Relaxed surfaces of Eu3GaO (P4/mbm)

Miller indices refer to the conventional cell with roughly a = 6.9 Å, c = 5.1 Å. A slab's termination, or an adsorbate's site, needn't be the most stable one. Unless it was free, the lattice is the bulk crystal's, which may come from another functional.

A (100) slab (24 Eu, 8 Ga and 8 O atoms), relaxed in r2SCAN with the first 16 atoms held:
40
Lattice="6.901 0 0 0 10.2226 0 0 0 28.6347" pbc="T T F"
Eu 3.451 2.527 12.592
Ga 0 2.556 12.592
O 3.451 5.09 12.592
Eu 3.451 7.638 12.592
Ga 0 7.667 12.592
O 3.451 10.201 12.592
Eu 1.412 0 14.004
Eu 1.412 5.111 14.004
Eu 4.862 0 14.631
Eu 4.862 5.111 14.631
O 0 0.021 16.043
Eu 0 2.584 16.043
Ga 3.451 2.556 16.043
O 0 5.133 16.043
Eu 0 7.696 16.043
Ga 3.451 7.667 16.043
Eu 4.99 5.103 7.801
Eu 4.99 10.214 7.801
O 6.883 0.018 9.194
Eu 0.223 2.581 9.217
O 6.883 5.129 9.194
Eu 0.223 7.693 9.217
Ga 3.891 2.549 9.445
Ga 3.891 7.66 9.445
Eu 2.139 0.005 10.419
Eu 2.139 5.116 10.419
Eu 5.529 0.003 11.209
Eu 5.529 5.114 11.209
Eu 2.078 5.108 17.426
Eu 2.078 10.22 17.426
Eu 5.59 5.107 18.216
Eu 5.59 10.218 18.216
Ga 0.441 2.562 19.189
Ga 0.441 7.674 19.189
Eu 3.674 2.53 19.418
O 3.433 5.093 19.441
Eu 3.674 7.641 19.418
O 3.433 10.205 19.441
Eu 1.54 0.009 20.834
Eu 1.54 5.12 20.834

A (001) slab (24 Eu, 8 Ga and 8 O atoms, net moment 0.1 μB), relaxed in r2SCAN with the first 20 atoms held:
40
Lattice="6.901 0 0 0 6.901 0 0 0 33.3995" pbc="T T F"
Eu 3.451 3.451 12.841
Eu 0 0 12.899
Ga 3.451 0 12.87
Ga 0 3.451 12.87
O 0 0 15.447
Eu 4.862 1.412 15.426
Eu 1.412 2.039 15.426
O 3.451 3.451 15.404
Eu 5.489 4.862 15.426
Eu 2.039 5.489 15.426
Eu 0 0 18.01
Ga 3.451 0 17.981
Ga 0 3.451 17.981
Eu 3.451 3.451 17.953
Eu 4.862 1.412 20.537
Eu 1.412 2.039 20.537
O 3.451 3.451 20.516
Eu 5.489 4.862 20.537
Eu 2.039 5.489 20.537
O 0 0 20.558
Eu 0 0 7.795
Eu 3.451 3.451 7.784
Ga 3.451 0 8.297
Ga 0 3.451 8.297
O 0 0 10.309
O 3.451 3.451 10.327
Eu 1.814 1.636 10.415
Eu 5.265 1.814 10.415
Eu 1.636 5.087 10.415
Eu 5.087 5.265 10.415
Eu 0 0 23.103
Eu 3.451 3.451 23.054
Ga 3.451 0 23.168
Ga 0 3.451 23.168
O 0 0 25.503
O 3.451 3.451 25.48
Eu 4.922 1.476 25.675
Eu 1.476 1.979 25.675
Eu 5.425 4.922 25.675
Eu 1.979 5.425 25.675

A (110) slab (36 Eu, 12 Ga and 12 O atoms), relaxed in r2SCAN with the first 20 atoms held:
60
Lattice="9.7595 0 0 0 10.2226 0 0 0 28.103" pbc="T T F"
Eu 2.44 0 12.61
Eu 2.44 5.111 12.61
O 0 0.021 13.053
Eu 4.88 2.527 13.053
Eu 0 2.584 13.053
O 0 5.133 13.053
O 4.88 5.09 13.053
Eu 4.88 7.638 13.053
Eu 0 7.696 13.053
O 4.88 10.201 13.053
Eu 7.32 0 13.497
Eu 7.32 5.111 13.497
Eu 0.444 0 15.493
Eu 4.436 0 15.493
Ga 2.44 2.556 15.493
Ga 7.32 2.556 15.493
Eu 0.444 5.111 15.493
Eu 4.436 5.111 15.493
Ga 2.44 7.667 15.493
Ga 7.32 7.667 15.493
Eu 7.32 0 7.473
Eu 7.32 5.111 7.473
O 4.974 0.037 8.257
O 4.974 5.148 8.257
O 9.665 5.074 8.257
O 9.665 10.185 8.257
Eu 2.44 0 8.395
Eu 9.659 2.525 8.365
Eu 4.98 2.586 8.365
Eu 2.44 5.111 8.395
Eu 9.659 7.636 8.365
Eu 4.98 7.698 8.365
Ga 2.44 2.556 10.478
Ga 2.44 7.667 10.478
Eu 5.347 0.006 10.613
Eu 5.347 5.118 10.613
Eu 9.292 5.105 10.613
Eu 9.292 10.216 10.613
Ga 7.32 2.556 10.74
Ga 7.32 7.667 10.74
Eu 7.32 0 17.653
Eu 7.32 5.111 17.653
Eu 0.007 2.532 17.839
Eu 4.873 2.58 17.839
Eu 0.007 7.643 17.839
Eu 4.873 7.691 17.839
O 4.871 0.017 17.961
O 0.009 5.094 17.961
O 4.871 5.129 17.961
O 0.009 10.205 17.961
Eu 2.44 0 18.223
Eu 2.44 5.111 18.223
Ga 7.32 2.556 19.76
Ga 7.32 7.667 19.76
Ga 2.44 2.556 19.981
Ga 2.44 7.667 19.981
Eu 9.572 0.009 20.407
Eu 5.067 5.102 20.407
Eu 9.572 5.12 20.407
Eu 5.067 10.214 20.407

A (101) slab (36 Eu, 12 Ga and 12 O atoms), relaxed in r2SCAN:
60
Lattice="6.901 0 0 0 17.1755 0 0 0 27.4088" pbc="T T F"
Eu 5.679 4.36 7.588
Eu 5.679 12.948 7.588
Eu 3.131 6.969 8.772
Eu 3.131 15.556 8.772
O 0.003 3.007 8.861
Ga 6.62 7.087 8.92
O 0.003 11.594 8.861
Ga 6.62 15.675 8.92
Eu 2.067 2.005 9.059
Eu 2.067 10.593 9.059
Eu 5.45 1.326 9.654
Eu 5.45 9.914 9.654
O 3.316 0.191 10.459
O 3.316 8.778 10.459
Ga 3.65 4.398 10.642
Ga 3.65 12.986 10.642
Eu 0.109 4.49 10.773
Eu 0.109 13.078 10.773
Eu 1.303 7.856 11.562
Eu 1.303 16.443 11.562
Eu 4.841 7.213 11.869
Eu 4.841 15.8 11.869
Eu 3.399 1.807 12.524
Eu 3.399 10.395 12.524
Ga 6.737 1.747 12.736
Ga 6.737 10.334 12.736
O 6.872 6.119 12.792
O 6.872 14.706 12.792
Eu 2.075 4.992 13.469
Eu 2.075 13.579 13.469
Eu 5.526 4.404 13.94
Eu 5.526 12.992 13.94
O 3.421 3.277 14.617
O 3.421 11.865 14.617
Ga 3.286 7.649 14.673
Ga 3.286 16.237 14.673
Eu 6.85 7.589 14.885
Eu 6.85 16.176 14.885
Eu 1.391 2.183 15.54
Eu 1.391 10.771 15.54
Eu 4.754 1.54 15.846
Eu 4.754 10.128 15.846
Eu 3.559 4.906 16.636
Eu 3.559 13.494 16.636
Ga 0.199 4.998 16.767
Ga 0.199 13.586 16.767
O 6.767 0.617 16.95
O 6.767 9.205 16.95
Eu 2 8.07 17.755
Eu 2 16.658 17.755
Eu 5.517 7.391 18.35
Eu 5.517 15.979 18.35
Ga 3.17 2.309 18.489
O 3.453 6.389 18.548
Ga 3.17 10.896 18.489
O 3.453 14.977 18.548
Eu 6.582 2.427 18.637
Eu 6.582 11.015 18.637
Eu 2.229 5.036 19.821
Eu 2.229 13.624 19.821

A (100) slab with N added as an adsorbate (24 Eu, 8 Ga, 1 N and 8 O atoms, net moment 0.2 μB), relaxed in RPBE with the first 30 atoms held:
41
Lattice="7.0174 0 0 0 10.4601 0 0 0 28.7913" pbc="T T F"
Eu 5.108 5.221 6.518
Eu 5.108 10.451 6.518
O 6.997 5.22 7.931
O 6.997 10.45 7.931
Eu 0.196 2.64 7.987
Eu 0.196 7.87 7.987
Ga 3.964 2.607 8.175
Ga 3.964 7.837 8.175
Eu 2.183 0.003 9.154
Eu 2.183 5.233 9.154
Eu 5.615 0 9.989
Eu 5.615 5.23 9.989
Ga 0 2.615 11.391
Eu 3.509 2.591 11.391
O 3.509 5.221 11.391
Ga 0 7.845 11.391
Eu 3.509 7.821 11.391
O 3.509 10.451 11.391
Eu 1.403 0 12.794
Eu 1.403 5.23 12.794
Eu 4.911 0 13.497
Eu 4.911 5.23 13.497
O 0 0.009 14.9
Eu 0 2.639 14.9
Ga 3.509 2.615 14.9
O 0 5.239 14.9
Ga 3.509 7.845 14.9
Eu 0 7.869 14.9
Eu 2.106 0 16.303
Eu 2.106 5.23 16.303
Eu 5.7 0.096 17.119
Eu 5.701 5.13 17.121
Ga 0.528 7.848 17.994
Ga 0.428 2.615 18.146
O 3.55 0.006 18.319
O 3.546 5.245 18.316
Eu 3.83 7.819 18.279
Eu 3.62 2.589 18.378
N 1.859 7.842 19.515
Eu 1.689 5.522 19.813
Eu 1.704 10.168 19.82

A (100) slab with N added as an adsorbate (24 Eu, 8 Ga, 1 N and 8 O atoms, net moment 0.2 μB), relaxed in RPBE with the first 30 atoms held:
41
Lattice="7.0174 0 0 0 10.4601 0 0 0 28.7913" pbc="T T F"
Eu 5.108 5.221 6.518
Eu 5.108 10.451 6.518
O 6.997 5.22 7.931
O 6.997 10.45 7.931
Eu 0.196 2.64 7.987
Eu 0.196 7.87 7.987
Ga 3.964 2.607 8.175
Ga 3.964 7.837 8.175
Eu 2.183 0.003 9.154
Eu 2.183 5.233 9.154
Eu 5.615 0 9.989
Eu 5.615 5.23 9.989
Ga 0 2.615 11.391
Eu 3.509 2.591 11.391
O 3.509 5.221 11.391
Ga 0 7.845 11.391
Eu 3.509 7.821 11.391
O 3.509 10.451 11.391
Eu 1.403 0 12.794
Eu 1.403 5.23 12.794
Eu 4.911 0 13.497
Eu 4.911 5.23 13.497
O 0 0.009 14.9
Eu 0 2.639 14.9
Ga 3.509 2.615 14.9
O 0 5.239 14.9
Ga 3.509 7.845 14.9
Eu 0 7.869 14.9
Eu 2.106 0 16.303
Eu 2.106 5.23 16.303
Eu 5.797 5.394 17.149
Eu 5.796 10.288 17.158
N 5.977 7.838 17.324
Ga 0.648 2.63 18.069
Eu 3.95 2.594 18.148
Ga 0.721 7.84 18.177
Eu 3.776 7.826 18.187
O 3.633 0.023 18.297
O 3.636 5.208 18.294
Eu 1.882 0.145 19.814
Eu 1.896 5.105 19.819

A (100) slab (24 Eu, 8 Ga and 8 O atoms), relaxed in RPBE with the first 30 atoms held:
40
Lattice="7.0174 0 0 0 10.4601 0 0 0 28.7913" pbc="T T F"
Eu 5.108 5.221 6.518
Eu 5.108 10.451 6.518
O 6.997 5.22 7.931
O 6.997 10.45 7.931
Eu 0.196 2.64 7.987
Eu 0.196 7.87 7.987
Ga 3.964 2.607 8.175
Ga 3.964 7.837 8.175
Eu 2.183 0.003 9.154
Eu 2.183 5.233 9.154
Eu 5.615 0 9.989
Eu 5.615 5.23 9.989
Ga 0 2.615 11.391
Eu 3.509 2.591 11.391
O 3.509 5.221 11.391
Ga 0 7.845 11.391
Eu 3.509 7.821 11.391
O 3.509 10.451 11.391
Eu 1.403 0 12.794
Eu 1.403 5.23 12.794
Eu 4.911 0 13.497
Eu 4.911 5.23 13.497
O 0 0.009 14.9
Eu 0 2.639 14.9
Ga 3.509 2.615 14.9
O 0 5.239 14.9
Ga 3.509 7.845 14.9
Eu 0 7.869 14.9
Eu 2.106 0 16.303
Eu 2.106 5.23 16.303
Eu 5.693 5.225 17.137
Eu 5.694 10.457 17.136
Ga 0.447 2.62 18.116
Ga 0.452 7.851 18.114
Eu 3.703 2.588 18.306
Eu 3.705 7.819 18.306
O 3.485 0.012 18.36
O 3.485 5.24 18.36
Eu 1.588 0.006 19.773
Eu 1.591 5.237 19.774
